Relaxed structures from a DFT study of these cases:
- RuO4 adsorbed on a full inhibitor layer of CF3COOH (bound by CF3COOH → C2O2F3* + ½ H2; 6.3 per nm²) on bare Ru(0001)
- the reaction RuO4 → RuO3* + O* at a full inhibitor layer of CF3COOH (bound by CF3COOH → C2O2F3* + ½ H2; 6.3 per nm²) on bare Ru(0001)
- the reaction RuO4 → RuO4* (between the inhibitors) at a full inhibitor layer of CF3COOH (bound by CF3COOH → C2O2F3* + ½ H2; 6.3 per nm²) on bare Ru(0001)
- RuO4 adsorbed on a full inhibitor layer of CF3COOH (bound by CF3COOH → C2O2F3* + ½ H2; 6.3 per nm²), less one molecule per cell, on bare Ru(0001)
- the reaction RuO4 → RuO3* + O* at a full inhibitor layer of CF3COOH (bound by CF3COOH → C2O2F3* + ½ H2; 6.3 per nm²), less one molecule per cell, on bare Ru(0001)
- the reaction RuO4 → RuO4* (between the inhibitors) at a full inhibitor layer of CF3COOH (bound by CF3COOH → C2O2F3* + ½ H2; 6.3 per nm²), less one molecule per cell, on bare Ru(0001)

They can include metastable forms and reference structures, such as a clean host or a free molecule. Learned potentials proposed many of the starting structures, and made any amorphous part.

A slab (C20F30O24Ru101), relaxed in r2SCAN+rVV10 with the first 50 atoms held:
175
Lattice="13.485 0 0 -6.7425 11.6784 0 0 0 27.5" pbc="T T F"
Ru 0 1.557 6
Ru 2.697 1.557 6
Ru 5.394 1.557 6
Ru 8.091 1.557 6
Ru 10.788 1.557 6
Ru -1.349 3.893 6
Ru 1.348 3.893 6
Ru 4.045 3.893 6
Ru 6.742 3.893 6
Ru 9.439 3.893 6
Ru -2.697 6.229 6
Ru 0 6.229 6
Ru 2.697 6.229 6
Ru 5.394 6.229 6
Ru 8.091 6.229 6
Ru -4.046 8.564 6
Ru -1.349 8.564 6
Ru 1.348 8.564 6
Ru 4.045 8.564 6
Ru 6.742 8.564 6
Ru -5.394 10.9 6
Ru -2.697 10.9 6
Ru 0 10.9 6
Ru 2.697 10.9 6
Ru 5.394 10.9 6
Ru 1.348 0.779 8.126
Ru 4.045 0.779 8.126
Ru 6.742 0.779 8.126
Ru 9.439 0.779 8.126
Ru 12.136 0.779 8.126
Ru 0 3.114 8.126
Ru 2.697 3.114 8.126
Ru 5.394 3.114 8.126
Ru 8.091 3.114 8.126
Ru 10.788 3.114 8.126
Ru -1.349 5.45 8.126
Ru 1.348 5.45 8.126
Ru 4.045 5.45 8.126
Ru 6.742 5.45 8.126
Ru 9.439 5.45 8.126
Ru -2.697 7.786 8.126
Ru 0 7.786 8.126
Ru 2.697 7.786 8.126
Ru 5.394 7.786 8.126
Ru 8.091 7.786 8.126
Ru -4.046 10.121 8.126
Ru -1.349 10.121 8.126
Ru 1.348 10.121 8.126
Ru 4.045 10.121 8.126
Ru 6.742 10.121 8.126
Ru 9.439 3.895 10.248
Ru 5.393 10.894 10.249
Ru 0.003 1.56 10.252
Ru 2.695 1.555 10.257
Ru 5.398 1.551 10.255
Ru 8.093 1.557 10.266
Ru 10.782 1.56 10.255
Ru -1.345 3.893 10.259
Ru 1.347 3.891 10.261
Ru 4.042 3.895 10.25
Ru 6.749 3.897 10.257
Ru -2.698 6.234 10.255
Ru 0.001 6.228 10.261
Ru 2.694 6.228 10.257
Ru 5.396 6.22 10.254
Ru 8.085 6.225 10.26
Ru -4.051 8.565 10.258
Ru -1.346 8.557 10.252
Ru 1.349 8.564 10.264
Ru 4.038 8.566 10.254
Ru 6.743 8.57 10.253
Ru -5.395 10.899 10.262
Ru -2.702 10.902 10.251
Ru 0.005 10.909 10.256
Ru 2.696 10.9 10.263
Ru 1.33 0.771 12.295
Ru 4.053 0.783 12.297
Ru 6.747 0.801 12.321
Ru 9.47 0.762 12.314
Ru 12.133 0.809 12.253
Ru -0.006 3.112 12.318
Ru 2.731 3.091 12.302
Ru 5.399 3.133 12.255
Ru 8.099 3.107 12.307
Ru 10.802 3.086 12.267
Ru 1.334 5.431 12.297
Ru 9.459 5.438 12.292
Ru -1.38 5.458 12.301
Ru 4.048 5.457 12.296
Ru 6.741 5.46 12.321
Ru -2.702 7.81 12.29
Ru 0.004 7.801 12.315
Ru 2.719 7.762 12.308
Ru 5.395 7.805 12.254
Ru 8.065 7.778 12.295
Ru -4.024 10.104 12.304
Ru -1.345 10.143 12.252
Ru 1.328 10.113 12.301
Ru 4.049 10.129 12.302
Ru 6.739 10.137 12.315
O 1.232 5.25 14.342
O 1.191 0.629 14.358
O 9.709 0.599 14.405
O 4.051 0.946 14.364
O 6.848 1.031 14.404
O 2.973 2.918 14.382
O 8.022 2.953 14.377
O 0.16 3.268 14.394
O 9.643 5.308 14.362
O -1.6 5.396 14.383
O 4.045 5.63 14.358
O 6.83 5.665 14.415
O 2.931 7.583 14.391
O 7.902 7.643 14.366
O -2.731 7.986 14.355
O 0.093 8.004 14.406
O -3.816 9.951 14.391
O 1.169 9.981 14.366
O 4.036 10.3 14.369
O 6.838 10.342 14.408
C 3.595 1.968 14.924
C 7.489 1.965 14.942
C 0.731 4.25 14.916
C -2.721 5.237 14.919
C 3.575 6.643 14.924
C 7.425 6.63 14.941
C -3.183 9.006 14.923
C 0.69 8.967 14.937
C -6.037 11.299 14.932
C 3.592 11.323 14.937
C 3.955 2.163 16.42
F -1.922 3.674 16.428
C 0.914 4.28 16.446
C -2.698 4.769 16.395
C 3.965 6.837 16.412
C -2.769 9.188 16.406
C 3.986 11.508 16.427
F 11.315 1.033 16.526
C 7.681 1.922 16.477
F 4.564 3.349 16.519
C 7.657 6.627 16.472
F 4.571 8.027 16.494
C 0.928 8.945 16.465
F -2.149 10.368 16.488
C -5.798 11.288 16.459
F 2.209 4.485 16.708
F 8.966 6.845 16.686
F 2.231 9.154 16.677
F -4.498 11.498 16.678
F 4.792 1.218 16.825
F 8.97 2.088 16.756
F 9.586 4.43 16.821
F 4.821 5.897 16.792
F -1.919 8.23 16.758
F 4.859 10.578 16.787
F 0.277 0.602 17.049
F 7.282 0.765 16.983
F 0.532 3.15 17.02
F 0.237 5.29 16.981
F 7.313 5.486 17.032
F 0.583 7.788 17.001
F 7.338 10.142 17.011
F 7.009 2.911 17.066
F 6.998 7.62 17.061
F 0.264 9.922 17.076
F 2.903 2.158 17.227
F -2.201 5.685 17.213
F 2.94 6.824 17.249
F -3.779 9.176 17.263
F 2.964 11.464 17.267
O 11.708 3.063 19.189
O 11.905 0.331 19.437
O 0.661 1.902 19.705
Ru -0.994 1.808 19.992
O 12.203 1.938 21.644

A slab (C20F30O24Ru101), relaxed in r2SCAN+rVV10 with the first 50 atoms held:
175
Lattice="13.485 0 0 -6.7425 11.6784 0 0 0 27.5" pbc="T T F"
Ru 0 1.557 6
Ru 2.697 1.557 6
Ru 5.394 1.557 6
Ru 8.091 1.557 6
Ru 10.788 1.557 6
Ru -1.349 3.893 6
Ru 1.348 3.893 6
Ru 4.045 3.893 6
Ru 6.742 3.893 6
Ru 9.439 3.893 6
Ru -2.697 6.229 6
Ru 0 6.229 6
Ru 2.697 6.229 6
Ru 5.394 6.229 6
Ru 8.091 6.229 6
Ru -4.046 8.564 6
Ru -1.349 8.564 6
Ru 1.348 8.564 6
Ru 4.045 8.564 6
Ru 6.742 8.564 6
Ru -5.394 10.9 6
Ru -2.697 10.9 6
Ru 0 10.9 6
Ru 2.697 10.9 6
Ru 5.394 10.9 6
Ru 1.348 0.779 8.126
Ru 4.045 0.779 8.126
Ru 6.742 0.779 8.126
Ru 9.439 0.779 8.126
Ru 12.136 0.779 8.126
Ru 0 3.114 8.126
Ru 2.697 3.114 8.126
Ru 5.394 3.114 8.126
Ru 8.091 3.114 8.126
Ru 10.788 3.114 8.126
Ru -1.349 5.45 8.126
Ru 1.348 5.45 8.126
Ru 4.045 5.45 8.126
Ru 6.742 5.45 8.126
Ru 9.439 5.45 8.126
Ru -2.697 7.786 8.126
Ru 0 7.786 8.126
Ru 2.697 7.786 8.126
Ru 5.394 7.786 8.126
Ru 8.091 7.786 8.126
Ru -4.046 10.121 8.126
Ru -1.349 10.121 8.126
Ru 1.348 10.121 8.126
Ru 4.045 10.121 8.126
Ru 6.742 10.121 8.126
Ru 4.042 3.896 10.25
Ru 9.439 3.895 10.248
Ru 5.394 10.893 10.249
Ru 0.003 1.56 10.251
Ru 2.696 1.555 10.257
Ru 5.398 1.55 10.255
Ru 8.093 1.557 10.266
Ru 10.781 1.56 10.255
Ru -1.344 3.893 10.26
Ru 1.347 3.891 10.261
Ru 6.75 3.898 10.257
Ru -2.698 6.234 10.257
Ru 0 6.228 10.262
Ru 2.695 6.227 10.257
Ru 5.397 6.219 10.255
Ru 8.085 6.225 10.261
Ru -4.051 8.564 10.258
Ru -1.346 8.557 10.253
Ru 1.349 8.563 10.264
Ru 4.038 8.566 10.254
Ru 6.744 8.57 10.254
Ru -5.395 10.899 10.262
Ru -2.703 10.902 10.251
Ru 0.005 10.91 10.255
Ru 2.696 10.9 10.262
Ru 1.33 0.773 12.293
Ru 4.053 0.783 12.295
Ru 6.746 0.801 12.321
Ru 9.471 0.762 12.315
Ru 12.133 0.81 12.253
Ru -0.007 3.111 12.318
Ru 2.732 3.091 12.301
Ru 5.399 3.135 12.255
Ru 8.099 3.108 12.306
Ru 10.802 3.085 12.268
Ru 1.334 5.431 12.296
Ru 9.459 5.438 12.295
Ru -1.38 5.456 12.303
Ru 4.047 5.457 12.295
Ru 6.741 5.46 12.324
Ru -2.703 7.809 12.29
Ru 0.003 7.801 12.315
Ru 2.718 7.762 12.307
Ru 5.395 7.806 12.255
Ru 8.065 7.78 12.296
Ru -4.023 10.104 12.304
Ru -1.345 10.144 12.252
Ru 1.327 10.114 12.299
Ru 4.049 10.127 12.301
Ru 6.739 10.139 12.316
O 1.233 5.247 14.341
O 1.197 0.641 14.355
O 9.716 0.592 14.405
O 4.057 0.946 14.361
O 6.851 1.035 14.406
O 2.98 2.919 14.381
O 8.026 2.955 14.373
O 0.159 3.265 14.394
O 9.645 5.301 14.369
O -1.598 5.384 14.388
O 4.042 5.628 14.355
O 6.829 5.67 14.422
O 2.93 7.582 14.39
O 7.898 7.65 14.367
O -2.731 7.983 14.354
O 0.093 8.006 14.408
O -3.811 9.95 14.391
O 1.159 9.987 14.361
O 4.038 10.291 14.368
O 6.838 10.358 14.407
C 3.606 1.971 14.921
C 7.496 1.968 14.941
C 0.734 4.247 14.916
C -2.719 5.229 14.926
C 3.574 6.641 14.921
C 7.422 6.638 14.946
C -3.173 9.008 14.921
C 0.688 8.971 14.935
C -6.03 11.312 14.931
C 3.601 11.316 14.935
C 3.979 2.17 16.412
C 0.921 4.276 16.445
C -2.698 4.787 16.411
C 3.975 6.83 16.407
C -2.73 9.202 16.394
F -2.105 10.382 16.45
C 4.009 11.508 16.421
F 11.347 1.027 16.506
C 7.702 1.926 16.474
F 4.591 3.356 16.5
F -1.921 3.695 16.488
C 7.655 6.643 16.477
F 4.585 8.023 16.486
C 0.951 8.948 16.46
C -5.773 11.286 16.455
F 2.259 9.159 16.639
F 8.996 2.096 16.736
F 2.216 4.491 16.702
F 8.963 6.874 16.687
F -1.872 8.248 16.736
F -4.47 11.51 16.657
F 4.819 1.226 16.814
F 9.584 4.458 16.839
F 4.832 5.888 16.77
F 4.881 10.573 16.783
F 7.312 0.77 16.986
F 0.548 3.145 17.021
F 0.24 5.285 16.98
F 7.32 5.503 17.044
F 0.621 7.79 17.001
F 7.391 10.119 16.981
F 0.299 0.572 17.08
F 7.036 2.915 17.069
F 6.992 7.634 17.066
F 0.301 9.922 17.088
F 2.935 2.17 17.229
F -2.207 5.726 17.209
F 2.961 6.822 17.258
F -3.718 9.198 17.276
F 2.996 11.472 17.272
O 3.322 9.185 19.306
O 5.113 7.103 19.427
O 6.018 9.7 19.458
Ru 4.786 8.668 19.955
O 4.69 8.684 21.634

A slab (C20F30O24Ru101), relaxed in r2SCAN+rVV10 with the first 50 atoms held:
175
Lattice="13.485 0 0 -6.7425 11.6784 0 0 0 27.5" pbc="T T F"
Ru 0 1.557 6
Ru 2.697 1.557 6
Ru 5.394 1.557 6
Ru 8.091 1.557 6
Ru 10.788 1.557 6
Ru -1.349 3.893 6
Ru 1.348 3.893 6
Ru 4.045 3.893 6
Ru 6.742 3.893 6
Ru 9.439 3.893 6
Ru -2.697 6.229 6
Ru 0 6.229 6
Ru 2.697 6.229 6
Ru 5.394 6.229 6
Ru 8.091 6.229 6
Ru -4.046 8.564 6
Ru -1.349 8.564 6
Ru 1.348 8.564 6
Ru 4.045 8.564 6
Ru 6.742 8.564 6
Ru -5.394 10.9 6
Ru -2.697 10.9 6
Ru 0 10.9 6
Ru 2.697 10.9 6
Ru 5.394 10.9 6
Ru 1.348 0.779 8.126
Ru 4.045 0.779 8.126
Ru 6.742 0.779 8.126
Ru 9.439 0.779 8.126
Ru 12.136 0.779 8.126
Ru 0 3.114 8.126
Ru 2.697 3.114 8.126
Ru 5.394 3.114 8.126
Ru 8.091 3.114 8.126
Ru 10.788 3.114 8.126
Ru -1.349 5.45 8.126
Ru 1.348 5.45 8.126
Ru 4.045 5.45 8.126
Ru 6.742 5.45 8.126
Ru 9.439 5.45 8.126
Ru -2.697 7.786 8.126
Ru 0 7.786 8.126
Ru 2.697 7.786 8.126
Ru 5.394 7.786 8.126
Ru 8.091 7.786 8.126
Ru -4.046 10.121 8.126
Ru -1.349 10.121 8.126
Ru 1.348 10.121 8.126
Ru 4.045 10.121 8.126
Ru 6.742 10.121 8.126
Ru 0.004 1.56 10.24
Ru 8.083 1.552 10.229
Ru 10.786 1.567 10.244
Ru 6.728 3.894 10.237
Ru 9.431 3.913 10.223
Ru 8.086 6.227 10.246
Ru 6.745 8.568 10.243
Ru -2.683 10.903 10.245
Ru 2.712 10.879 10.241
Ru 5.391 10.89 10.231
Ru 2.697 1.553 10.266
Ru 5.394 1.551 10.263
Ru -1.34 3.901 10.259
Ru 1.354 3.89 10.264
Ru 4.053 3.891 10.265
Ru -2.689 6.234 10.272
Ru 0.004 6.224 10.268
Ru 2.696 6.215 10.266
Ru 5.388 6.217 10.25
Ru -4.042 8.562 10.252
Ru -1.347 8.56 10.274
Ru 1.347 8.553 10.261
Ru 4.041 8.554 10.25
Ru -5.399 10.906 10.253
Ru 0.011 10.897 10.26
Ru 9.409 0.746 12.27
Ru 1.32 0.757 12.322
Ru 4.039 0.78 12.302
Ru 6.749 0.791 12.308
Ru 12.126 0.778 12.281
Ru 0.003 3.12 12.298
Ru 2.73 3.084 12.305
Ru 5.468 3.107 12.313
Ru 8.123 3.109 12.264
Ru 10.797 3.145 12.346
Ru 1.33 5.413 12.312
Ru 4.052 5.446 12.321
Ru -1.378 5.468 12.342
Ru 6.751 5.463 12.289
Ru 9.455 5.513 12.286
Ru 2.712 7.742 12.305
Ru -2.719 7.821 12.335
Ru -0.004 7.788 12.309
Ru 5.398 7.799 12.25
Ru 8.059 7.779 12.275
Ru -4.022 10.117 12.251
Ru -1.3 10.121 12.308
Ru 1.404 10.102 12.306
Ru 4.064 10.084 12.298
Ru 6.748 10.135 12.298
O 9.383 3.27 13.806
O 11.984 0.863 14.139
O 9.354 0.778 14.179
O 7.787 7.675 14.332
O -3.977 10.04 14.252
O 1.135 0.575 14.431
O 3.934 0.925 14.363
O 6.769 0.985 14.394
O 2.852 2.899 14.364
O 5.843 3.032 14.39
O 0.079 3.258 14.371
O 1.175 5.221 14.369
O 3.996 5.61 14.416
O 6.825 5.642 14.351
O 9.594 5.664 14.351
O 2.853 7.545 14.367
O -0.053 7.964 14.356
O -1.043 9.993 14.371
O 1.689 10.101 14.372
O 3.935 10.12 14.386
O 6.759 10.309 14.353
O -1.677 5.398 14.492
O -2.916 8.091 14.514
Ru 10.626 2.04 14.633
C 3.421 1.925 14.915
C 6.468 2.077 14.924
C 0.592 4.256 14.925
C 3.394 6.57 14.95
C 7.242 6.69 14.893
C -0.486 9.004 14.909
C -3.482 9.117 14.942
C 2.809 10.293 14.914
C -6.297 11.333 14.94
C -2.829 5.459 14.982
O 11.022 2.69 16.097
F 8.366 2.336 16.275
C 7.023 2.32 16.363
C 6.907 6.884 16.391
C -0.345 9.005 16.446
C -3.771 9.473 16.435
C 2.801 10.83 16.385
C 6.742 11.491 16.441
F 10.43 0.153 16.506
C 3.526 2.018 16.452
C 0.537 4.347 16.466
C 10.383 5.355 16.52
C 3.298 6.654 16.497
F 6.276 8.055 16.475
F 12.868 0.983 16.578
F -5.085 9.28 16.592
F -3.506 10.764 16.58
F 9.198 4.758 16.689
F 1.609 11.325 16.679
F 4.021 3.205 16.787
F 6.638 3.492 16.836
F -0.009 5.506 16.817
F 6.109 5.918 16.806
F 2.031 6.821 16.848
F 0.93 8.96 16.801
F 5.901 10.515 16.761
F 4.338 1.097 16.942
F 1.775 4.313 16.95
F 3.97 7.727 16.908
F -0.923 7.912 16.942
F 2.324 1.869 17.002
F -0.133 3.351 17.013
F -3.17 6.599 16.974
F -0.896 10.092 16.979
F 3.78 5.6 17.119
F 6.7 1.375 17.228
F 7.951 6.919 17.203
F -2.224 4.73 17.271
F 3.14 9.929 17.292
F -5.756 11.49 17.329
F -3.15 8.836 17.399

A slab (C20F30O24Ru101), relaxed in r2SCAN+rVV10 with the first 50 atoms held:
175
Lattice="13.485 0 0 -6.7425 11.6784 0 0 0 27.5" pbc="T T F"
Ru 0 1.557 6
Ru 2.697 1.557 6
Ru 5.394 1.557 6
Ru 8.091 1.557 6
Ru 10.788 1.557 6
Ru -1.349 3.893 6
Ru 1.348 3.893 6
Ru 4.045 3.893 6
Ru 6.742 3.893 6
Ru 9.439 3.893 6
Ru -2.697 6.229 6
Ru 0 6.229 6
Ru 2.697 6.229 6
Ru 5.394 6.229 6
Ru 8.091 6.229 6
Ru -4.046 8.564 6
Ru -1.349 8.564 6
Ru 1.348 8.564 6
Ru 4.045 8.564 6
Ru 6.742 8.564 6
Ru -5.394 10.9 6
Ru -2.697 10.9 6
Ru 0 10.9 6
Ru 2.697 10.9 6
Ru 5.394 10.9 6
Ru 1.348 0.779 8.126
Ru 4.045 0.779 8.126
Ru 6.742 0.779 8.126
Ru 9.439 0.779 8.126
Ru 12.136 0.779 8.126
Ru 0 3.114 8.126
Ru 2.697 3.114 8.126
Ru 5.394 3.114 8.126
Ru 8.091 3.114 8.126
Ru 10.788 3.114 8.126
Ru -1.349 5.45 8.126
Ru 1.348 5.45 8.126
Ru 4.045 5.45 8.126
Ru 6.742 5.45 8.126
Ru 9.439 5.45 8.126
Ru -2.697 7.786 8.126
Ru 0 7.786 8.126
Ru 2.697 7.786 8.126
Ru 5.394 7.786 8.126
Ru 8.091 7.786 8.126
Ru -4.046 10.121 8.126
Ru -1.349 10.121 8.126
Ru 1.348 10.121 8.126
Ru 4.045 10.121 8.126
Ru 6.742 10.121 8.126
Ru 8.078 1.54 10.222
Ru 0.01 1.559 10.243
Ru 10.791 1.574 10.218
Ru 6.718 3.906 10.237
Ru 9.432 3.916 10.224
Ru 5.385 6.224 10.249
Ru 6.749 8.564 10.25
Ru -2.679 10.903 10.243
Ru 2.711 10.878 10.232
Ru 5.4 10.893 10.246
Ru 2.7 1.554 10.262
Ru 5.394 1.552 10.257
Ru -1.349 3.906 10.269
Ru 1.353 3.894 10.258
Ru 4.046 3.894 10.259
Ru -2.707 6.225 10.312
Ru 0.003 6.227 10.265
Ru 2.695 6.219 10.262
Ru 8.1 6.219 10.279
Ru -4.039 8.553 10.255
Ru -1.353 8.551 10.281
Ru 1.343 8.557 10.259
Ru 4.043 8.559 10.25
Ru -5.392 10.903 10.25
Ru 0.012 10.896 10.258
Ru 9.416 0.764 12.241
Ru 8.004 3.067 12.233
Ru -4.009 10.122 12.25
Ru 1.341 0.756 12.317
Ru 4.045 0.785 12.297
Ru 6.753 0.796 12.308
Ru 12.159 0.754 12.267
Ru 0.014 3.125 12.301
Ru 2.726 3.09 12.301
Ru 5.447 3.116 12.308
Ru 10.855 3.094 12.301
Ru 1.331 5.421 12.303
Ru 4.046 5.457 12.316
Ru 6.715 5.492 12.311
Ru 0.001 7.795 12.309
Ru 2.708 7.753 12.299
Ru 5.397 7.802 12.251
Ru 8.067 7.775 12.291
Ru -1.296 10.123 12.309
Ru 1.41 10.122 12.306
Ru 4.062 10.093 12.299
Ru 6.768 10.126 12.308
Ru -1.347 5.478 12.366
Ru 9.455 5.527 12.434
Ru -2.719 7.817 12.359
O 9.338 3.769 13.379
O 12.15 0.616 14.182
O 9.361 0.963 14.158
O -3.93 10.093 14.249
O 7.798 7.719 14.342
O 1.206 0.577 14.42
O 3.966 0.945 14.352
O 6.789 1.004 14.406
O 2.888 2.919 14.364
O 5.88 3.058 14.377
O 0.134 3.253 14.376
O 1.193 5.237 14.352
O 3.985 5.633 14.401
O 6.793 5.709 14.395
O 2.833 7.566 14.359
O -0.016 7.99 14.355
O -1.008 10.017 14.375
O 1.697 10.204 14.38
O 3.938 10.151 14.391
O 6.871 10.282 14.373
Ru 10.903 1.864 14.486
O -1.615 5.448 14.536
O 9.665 5.807 14.535
O -2.868 8.147 14.532
C 3.477 1.954 14.908
C 6.515 2.111 14.918
C 0.639 4.261 14.919
C 3.394 6.599 14.935
C 7.256 6.744 14.923
C -0.439 9.032 14.909
C -3.432 9.178 14.946
C 2.821 10.356 14.921
C -6.227 11.338 14.937
C -2.736 5.522 15.097
O 11.036 3.069 15.61
F 8.469 2.459 16.148
C 7.137 2.422 16.318
C 3.665 2.063 16.438
C 7.077 6.947 16.447
C -0.246 9.042 16.441
C -3.687 9.539 16.436
C 2.842 10.918 16.385
C 6.795 11.547 16.429
F 10.46 0.27 16.471
F -0.588 1.037 16.534
C 0.653 4.353 16.458
C 3.396 6.718 16.479
F 6.431 8.098 16.619
F -5.004 9.414 16.618
F -3.363 10.815 16.607
F 4.155 3.26 16.743
C -2.935 5.342 16.659
F 1.047 9 16.743
F 1.656 11.395 16.71
F 6.752 3.607 16.752
F 0.107 5.503 16.841
F 4.069 7.828 16.79
F 5.965 10.573 16.782
F 4.529 1.157 16.871
F 1.921 4.347 16.867
F 9.34 4.813 16.857
F 2.163 6.857 16.943
F 0.038 3.341 17.038
F 6.38 5.974 16.998
F -0.795 7.951 16.966
F -0.777 10.127 16.993
F 2.508 1.888 17.068
F 3.968 5.695 17.078
F 8.241 7.029 17.075
F 6.876 1.52 17.25
F -2.885 6.549 17.207
F -2.071 4.601 17.325
F 3.234 10.04 17.292
F -5.701 11.601 17.312
F -3.075 8.84 17.362

A slab (C18F27O22Ru101), relaxed in r2SCAN+rVV10 with the first 50 atoms held:
168
Lattice="13.485 0 0 -6.7425 11.6784 0 0 0 27.5" pbc="T T F"
Ru 0 1.557 6
Ru 2.697 1.557 6
Ru 5.394 1.557 6
Ru 8.091 1.557 6
Ru 10.788 1.557 6
Ru -1.349 3.893 6
Ru 1.348 3.893 6
Ru 4.045 3.893 6
Ru 6.742 3.893 6
Ru 9.439 3.893 6
Ru -2.697 6.229 6
Ru 0 6.229 6
Ru 2.697 6.229 6
Ru 5.394 6.229 6
Ru 8.091 6.229 6
Ru -4.046 8.564 6
Ru -1.349 8.564 6
Ru 1.348 8.564 6
Ru 4.045 8.564 6
Ru 6.742 8.564 6
Ru -5.394 10.9 6
Ru -2.697 10.9 6
Ru 0 10.9 6
Ru 2.697 10.9 6
Ru 5.394 10.9 6
Ru 1.348 0.779 8.126
Ru 4.045 0.779 8.126
Ru 6.742 0.779 8.126
Ru 9.439 0.779 8.126
Ru 12.136 0.779 8.126
Ru 0 3.114 8.126
Ru 2.697 3.114 8.126
Ru 5.394 3.114 8.126
Ru 8.091 3.114 8.126
Ru 10.788 3.114 8.126
Ru -1.349 5.45 8.126
Ru 1.348 5.45 8.126
Ru 4.045 5.45 8.126
Ru 6.742 5.45 8.126
Ru 9.439 5.45 8.126
Ru -2.697 7.786 8.126
Ru 0 7.786 8.126
Ru 2.697 7.786 8.126
Ru 5.394 7.786 8.126
Ru 8.091 7.786 8.126
Ru -4.046 10.121 8.126
Ru -1.349 10.121 8.126
Ru 1.348 10.121 8.126
Ru 4.045 10.121 8.126
Ru 6.742 10.121 8.126
Ru 0.003 1.556 10.25
Ru 8.089 1.555 10.248
Ru 6.746 3.89 10.249
Ru 9.441 3.898 10.249
Ru 5.39 6.219 10.249
Ru 4.042 8.568 10.241
Ru -2.696 10.899 10.241
Ru 2.698 10.902 10.249
Ru 2.69 1.556 10.259
Ru 5.396 1.554 10.251
Ru 10.784 1.56 10.257
Ru -1.345 3.892 10.263
Ru 1.352 3.891 10.265
Ru 4.041 3.896 10.26
Ru -2.695 6.241 10.268
Ru 0.004 6.225 10.261
Ru 2.698 6.224 10.26
Ru 8.089 6.225 10.257
Ru -4.047 8.559 10.262
Ru -1.35 8.556 10.263
Ru 1.35 8.565 10.258
Ru 6.746 8.563 10.252
Ru -5.399 10.903 10.253
Ru 0.006 10.904 10.255
Ru 5.391 10.899 10.251
Ru 5.386 7.815 12.249
Ru 1.315 0.762 12.315
Ru 4.05 0.772 12.282
Ru 6.759 0.792 12.312
Ru 9.477 0.767 12.27
Ru 12.085 0.79 12.269
Ru -0.006 3.107 12.324
Ru 2.738 3.086 12.319
Ru 5.404 3.13 12.259
Ru 8.111 3.093 12.302
Ru 10.793 3.07 12.271
Ru 1.341 5.427 12.307
Ru 6.743 5.449 12.297
Ru 9.459 5.442 12.296
Ru -1.375 5.458 12.309
Ru 4.054 5.471 12.324
Ru -2.704 7.828 12.337
Ru 0.007 7.797 12.303
Ru 2.72 7.783 12.291
Ru 8.061 7.768 12.304
Ru -4.04 10.117 12.276
Ru -1.347 10.14 12.255
Ru 1.351 10.116 12.312
Ru 4.052 10.144 12.28
Ru 6.716 10.131 12.294
O 4.103 0.886 14.345
O -3.973 10.039 14.321
O 1.059 0.589 14.401
O 6.993 0.925 14.394
O 3.11 2.902 14.41
O 8.147 2.858 14.382
O 0.196 3.255 14.397
O 1.271 5.234 14.371
O 9.644 5.309 14.371
O -1.597 5.391 14.395
O 6.828 5.577 14.367
O 4.066 5.762 14.418
O 7.855 7.581 14.39
O 2.909 7.692 14.355
O 0.066 7.986 14.368
O 1.194 9.939 14.382
O 6.624 10.344 14.36
O -2.78 8.141 14.475
C 7.687 1.823 14.925
C 3.739 1.939 14.918
C 0.783 4.221 14.933
C -2.72 5.218 14.925
C 7.37 6.553 14.93
C 3.524 6.761 14.938
C 0.599 8.975 14.924
C -6.368 11.354 14.921
C -3.386 9.126 14.952
F 12.497 0.813 16.433
C 8.133 1.62 16.391
F 9.478 1.639 16.4
C 4.204 2.092 16.39
C -2.702 4.741 16.397
C 0.408 9.091 16.449
C 6.726 11.552 16.401
F -1.878 3.685 16.476
C 0.987 4.188 16.465
C 7.439 6.522 16.472
C 3.64 6.979 16.464
C -3.477 9.354 16.481
F 4.737 3.306 16.555
F 5.142 1.19 16.677
F 2.285 4.37 16.734
F 4.174 8.189 16.68
F -0.54 10.025 16.651
F 9.584 4.344 16.794
F -4.765 9.31 16.847
F -3.032 10.579 16.774
F 7.735 0.459 16.881
F 8.7 6.727 16.867
F 6.236 10.44 16.935
F 0.612 3.03 16.99
F 0.308 5.177 17.044
F 7.021 5.364 16.958
F 4.394 6.058 17.043
F 2.429 6.963 17.02
F 6.69 7.507 16.974
F -0.011 7.955 16.985
F 1.01 0.299 17.123
F 1.523 9.487 17.052
F 3.194 1.929 17.24
F 7.678 2.596 17.173
F -2.265 5.698 17.209
F -2.791 8.46 17.174
O 3.578 11.206 18.273
O 10.627 2.167 18.98
Ru 10.968 0.577 19.418
O 12.635 0.358 19.502
O 10.285 0.255 20.921
